Relaxed point defects in Ag2Ga2Te3S (C2)

Each is one defect in a periodic cell, named by the atoms that it adds and removes. Nearby atoms may have rearranged, and its site needn't be the most stable one. Unless it was free, the lattice is the bulk crystal's, which may come from another functional.

One Te vacancy (Ag12Ga12S6Te17, charge +2), relaxed in r2SCAN+rVV10:
47
Lattice="-3.7427 9.3926 -5.4433 3.7427 9.3926 5.4433 5.4723 0 -10.8939" pbc="T T T"
Ga 2.311 11.926 -13.606
Te 3.094 7.539 -12.298
Te 2.932 13.981 -12.243
Ag 1.002 9.282 -11.861
Te 5.469 16.846 -10.895
Ag 3.552 12.516 -9.943
Ag 3.212 6.554 -9.756
Te 1.501 10.742 -9.512
Ga 5.937 9.177 -8.802
Ga 5.912 15.382 -8.764
S 4.022 1.603 -8.18
S 4.04 14.213 -8.15
S 4.085 8.049 -8.047
Ga 2.189 2.896 -7.502
Ga 2.186 9.253 -7.486
Ga 2.159 15.435 -7.506
Te 0.247 7.639 -6.862
Te 6.774 10.774 -6.861
Te 0.165 13.843 -6.824
Ag 4.68 12.504 -6.458
Ag 4.546 6.274 -6.341
Ag -1.881 9.29 -6.339
Te 2.734 4.394 -5.45
Te 2.739 10.787 -5.45
Te 2.734 16.958 -5.449
Ag 0.926 6.276 -4.558
Ag 7.351 9.293 -4.556
Ag 0.795 12.504 -4.442
Te 5.306 13.844 -4.074
Te 5.226 7.64 -4.037
Te -1.303 10.778 -4.038
Ga 3.284 2.896 -3.398
Ga 3.286 9.251 -3.413
Ga 3.312 15.435 -3.392
S 1.386 8.05 -2.851
S 1.452 1.603 -2.717
S 1.43 14.213 -2.748
Ga -0.467 9.179 -2.097
Ga -0.441 15.383 -2.135
Te 3.97 10.743 -1.388
Ag 2.259 6.552 -1.144
Ag 1.917 12.516 -0.956
Te -0.001 10.685 -0.002
Ag 4.469 9.286 0.965
Te 2.541 13.982 1.342
Te 2.378 7.539 1.398
Ga 3.16 11.921 2.698

One Te vacancy (Ag12Ga12S6Te17), relaxed in r2SCAN+rVV10:
47
Lattice="-3.7427 9.3926 -5.4433 3.7427 9.3926 5.4433 5.4723 0 -10.8939" pbc="T T T"
Te 3.049 7.59 -12.288
Ag 0.958 9.368 -11.931
Te 5.471 16.795 -10.893
Ag 3.432 12.593 -10.179
Ag 3.34 6.55 -9.78
Ga 5.775 2.905 -9.56
Te 1.446 10.752 -9.5
Ga 6.019 9.272 -8.775
Ga 6.014 15.319 -8.768
S 4.148 1.7 -8.286
S 4.02 14.174 -8.253
S 4.17 8.062 -8.031
Ga 2.287 2.868 -7.575
Ga 2.222 9.223 -7.505
Ga 2.167 15.404 -7.516
Te 6.627 4.324 -7.32
Te 0.319 7.544 -6.83
Te 0.121 13.874 -6.79
Te 6.748 10.703 -6.712
Ag 4.74 6.11 -6.462
Ag -1.822 9.207 -6.487
Ag 4.688 12.519 -6.493
Te 2.734 4.372 -5.447
Te 2.736 10.768 -5.446
Te 2.733 16.937 -5.446
Ag 0.727 6.109 -4.431
Ag 7.291 9.207 -4.406
Ag 0.781 12.517 -4.401
Te -1.28 10.702 -4.182
Te 5.15 7.544 -4.062
Te 5.346 13.876 -4.103
Te -1.159 4.322 -3.573
Ga 3.246 9.222 -3.388
Ga 3.299 15.405 -3.374
Ga 3.182 2.867 -3.32
S 1.298 8.061 -2.863
S 1.321 1.7 -2.608
S 1.447 14.173 -2.641
Ga -0.549 9.272 -2.118
Ga -0.545 15.32 -2.126
Te 4.023 10.752 -1.395
Ga -0.306 2.905 -1.334
Ag 2.132 6.552 -1.115
Ag 2.037 12.593 -0.715
Te -0.001 10.751 0
Ag 4.511 9.37 1.037
Te 2.42 7.59 1.394

One Te vacancy (Ag12Ga12S6Te17, charge -2), loosely relaxed in r2SCAN+rVV10:
47
Lattice="-3.7427 9.3926 -5.4433 3.7427 9.3926 5.4433 5.4723 0 -10.8939" pbc="T T T"
Te 3.079 13.677 -12.623
Te 3.122 7.873 -12.515
Ag 0.929 9.436 -11.901
Te 5.364 4.523 -10.957
Te 5.39 10.619 -10.92
Ag 3.498 6.493 -10.126
Ag 3.588 12.641 -10.065
Te 1.529 10.805 -9.484
Ga 6.25 2.487 -9.383
Te 1.518 4.651 -9.39
Ga 5.941 9.214 -8.802
Ga 5.985 15.481 -8.756
S 4.139 1.736 -8.256
S 4.104 7.926 -8.092
S 4.127 14.206 -8.12
Ga 2.295 2.897 -7.554
Ga 2.216 9.166 -7.517
Ga 2.228 15.366 -7.414
Te 0.029 7.877 -6.776
Te 6.717 10.791 -6.83
Te 0.322 13.697 -6.621
Ag 4.798 6.035 -6.47
Ag 4.638 12.528 -6.245
Te 2.747 4.381 -5.398
Ag -2.055 9.934 -5.433
Te 2.654 10.673 -5.382
Te 2.782 16.972 -5.408
Ag 0.831 6.313 -4.586
Ag 7.272 9.336 -4.477
Ag 0.049 11.404 -4.301
Te 5.293 7.474 -4.043
Ga 3.318 9.056 -3.373
Ga 3.241 2.901 -3.252
Ga 3.179 15.488 -3.231
S 1.338 14.168 -2.857
S 1.525 7.843 -2.669
S 1.38 1.687 -2.552
Ga -0.263 9.486 -2.581
Ga -0.519 3 -2.133
Ga -0.478 15.397 -2.126
Te 3.996 10.764 -1.45
Ag 1.812 12.453 -1.028
Ag 2.014 6.124 -0.878
Te 0.047 16.936 -0.011
Ag 4.583 9.483 0.986
Te 2.48 13.916 1.311
Te 2.514 7.686 1.421

One Te vacancy (Ag12Ga12S6Te17, charge -1, atomic moments summing to 0.7 μB), loosely relaxed in r2SCAN+rVV10:
47
Lattice="-3.7427 9.3926 -5.4433 3.7427 9.3926 5.4433 5.4723 0 -10.8939" pbc="T T T"
Te 3.071 13.76 -12.572
Te 3.122 7.775 -12.465
Ag 0.952 9.398 -11.882
Te 5.398 4.471 -10.944
Ag 3.563 12.626 -10.054
Ag 3.547 6.445 -10.029
Te 1.515 10.802 -9.472
Te 1.54 4.629 -9.401
Ga 6.366 2.611 -9.26
Ga 5.946 9.214 -8.846
Ga 5.978 15.431 -8.773
S 4.278 1.715 -8.265
S 4.094 7.987 -8.079
S 4.109 14.196 -8.122
Ga 2.386 2.891 -7.589
Ga 2.186 9.201 -7.486
Ga 2.217 15.395 -7.451
Te 6.658 10.806 -6.871
Te 0.028 7.848 -6.782
Te 0.307 13.742 -6.65
Ag 4.777 6.108 -6.447
Ag 4.573 12.527 -6.22
Ag -2.053 9.87 -5.505
Te 2.774 4.366 -5.415
Te 2.788 16.961 -5.422
Te 2.54 10.718 -5.32
Ag 0.851 6.274 -4.606
Ag 7.281 9.398 -4.506
Ag -0.113 11.322 -4.242
Te 5.287 7.539 -4.056
Ga 3.315 9.101 -3.361
Ga 3.191 15.475 -3.25
Ga 3.232 2.905 -3.247
S 1.332 14.171 -2.881
S 1.505 7.854 -2.706
S 1.373 1.665 -2.539
Ga -0.335 9.351 -2.484
Ga -0.457 15.434 -2.158
Ga -0.535 2.964 -2.143
Te 4.067 10.781 -1.455
Ag 1.872 12.463 -1.082
Ag 1.977 6.137 -0.913
Te -0.055 10.66 -0.084
Te 0.015 16.939 0.004
Ag 4.605 9.482 0.974
Te 2.489 13.892 1.301
Te 2.52 7.7 1.38

One Te vacancy (Ag12Ga12S6Te17, charge +1, atomic moments summing to 0.7 μB), relaxed in r2SCAN+rVV10:
47
Lattice="-3.7427 9.3926 -5.4433 3.7427 9.3926 5.4433 5.4723 0 -10.8939" pbc="T T T"
Te 3.4 13.523 -12.415
Te 2.946 7.58 -12.197
Ag 0.953 9.51 -11.915
Te 5.415 10.584 -10.87
Ag 3.686 6.007 -9.89
Ag 3.435 12.637 -9.799
Te 1.496 10.763 -9.475
Ga 6.012 15.448 -8.793
Ga 5.999 9.197 -8.709
Ga 4.896 4.006 -8.505
S 4.013 1.843 -8.168
S 4.175 7.894 -8.118
S 4.109 14.304 -8.115
Ga 2.291 9.121 -7.583
Ga 2.208 15.512 -7.574
Ga 2.048 2.802 -7.477
Te 0.299 7.601 -6.876
Ag -1.897 9.169 -6.919
Te 6.701 10.781 -6.775
Ag 4.888 5.853 -6.533
Ag 4.556 12.471 -6.443
Te 2.737 4.378 -5.474
Te 2.627 10.667 -5.47
Te 2.812 17.005 -5.498
Ag 0.726 6.039 -4.587
Ag 1.167 12.811 -4.646
Ag 7.276 9.418 -4.393
Te 5.263 7.563 -4.207
Te 5.181 13.806 -4.04
Ga 3.326 9.144 -3.452
Ga 3.289 15.466 -3.409
Ga 3.249 2.937 -3.343
S 1.346 7.934 -3.042
S 1.341 1.773 -2.764
S 1.413 14.311 -2.691
Ga -0.575 2.94 -2.099
Ga -0.492 15.496 -1.998
Ga -0.126 8.492 -1.455
Te 3.904 4.641 -1.432
Te 3.857 10.61 -1.363
Ag 1.794 12.402 -1.09
Ag 1.84 6.53 -1.018
Te 0.333 4.332 -0.108
Te 0.057 17.058 0.072
Ag 4.646 9.318 1.039
Te 2.369 13.781 1.317
Te 2.497 7.642 1.455
